Relaxed structures: Fm-3m LiF(100) on Fm-3m MgSe(100)

2 cells of LiF(100) on 1 of MgSe(100), with [010] along [011]; the film is strained by −2.8% and −2.8% in the plane and +2.2% along its normal. The learned potential PET-MAD placed the film on the substrate, for up to three pairs of terminations. DFT then relaxed up to 6 Å on each side of the interface, with the rest of the substrate held and the rest of the film rigid, and the same atoms of each slab alone.

The interface (18 F, 18 Li, 7 Mg and 7 Se atoms), relaxed in r2SCAN+rVV10:
50
Lattice="3.8544 0 0 0 3.8544 0 0 0 50.4" pbc="T T F"
Se 1.933 1.92 7.433
Mg 0.005 3.851 7.646
Mg 1.928 1.928 10.17
Se 3.853 3.852 10.276
Mg 0 0 12.964
Se 1.927 1.927 12.964
Se 0 0 15.69
Mg 1.927 1.927 15.69
Mg 0 0 18.415
Se 1.927 1.927 18.415
Se 3.854 0 21.14
Mg 1.928 1.929 21.152
Mg 3.853 0.002 23.834
Se 1.925 1.929 23.865
F 3.851 0.002 26.052
Li 1.924 0.001 26.505
Li 3.851 1.929 26.488
F 1.924 1.93 26.875
Li 1.923 1.928 28.735
F 1.923 0.002 28.781
F 3.85 1.929 28.784
Li 3.849 0.002 28.905
Li 1.921 0.002 30.838
F 3.849 0.002 30.844
F 1.922 1.929 30.845
Li 3.848 1.93 30.838
F 1.922 0.002 32.873
Li 3.849 0.002 32.873
Li 1.922 1.929 32.873
F 3.849 1.929 32.873
Li 1.922 0.002 34.901
F 3.849 0.002 34.901
F 1.922 1.929 34.901
Li 3.849 1.929 34.901
F 1.922 0.002 36.928
Li 3.849 0.002 36.928
Li 1.922 1.929 36.928
F 3.849 1.929 36.928
Li 1.922 0.002 38.956
F 3.849 0.002 38.956
F 1.922 1.929 38.956
Li 3.849 1.929 38.956
F 1.924 0.002 40.991
Li 3.852 0.002 40.996
Li 1.925 1.929 40.996
F 3.851 1.929 40.991
Li 1.925 0 42.973
Li 3.852 1.927 42.973
F 3.852 0.003 43.054
F 1.925 1.93 43.054

The strained slab of Fm-3m LiF(100) alone (18 F and 18 Li atoms), relaxed in r2SCAN+rVV10:
36
Lattice="3.8544 0 0 0 3.8544 0 0 0 30.24" pbc="T T F"
Li 1.921 0.002 7.042
F 3.847 0.003 6.983
F 1.92 1.93 6.984
Li 3.848 1.929 7.042
F 1.92 0.003 9.034
Li 3.846 0.002 9.024
Li 1.919 1.93 9.021
F 3.847 1.93 9.034
Li 1.92 0.003 11.065
F 3.846 0.003 11.063
F 1.919 1.931 11.063
Li 3.846 1.93 11.062
F 1.918 0.004 13.092
Li 3.845 0.004 13.092
Li 1.918 1.931 13.092
F 3.845 1.931 13.092
Li 1.918 0.004 15.119
F 3.845 0.004 15.119
F 1.918 1.931 15.119
Li 3.845 1.931 15.119
F 1.918 0.004 17.147
Li 3.845 0.004 17.147
Li 1.918 1.931 17.147
F 3.845 1.931 17.147
Li 1.918 0.004 19.174
F 3.845 0.004 19.174
F 1.918 1.931 19.174
Li 3.845 1.931 19.174
F 1.92 0.004 21.209
Li 3.848 0.003 21.215
Li 1.921 1.931 21.215
F 3.847 1.931 21.209
Li 1.921 0.001 23.191
Li 3.848 1.928 23.191
F 3.848 0.004 23.273
F 1.921 1.931 23.273
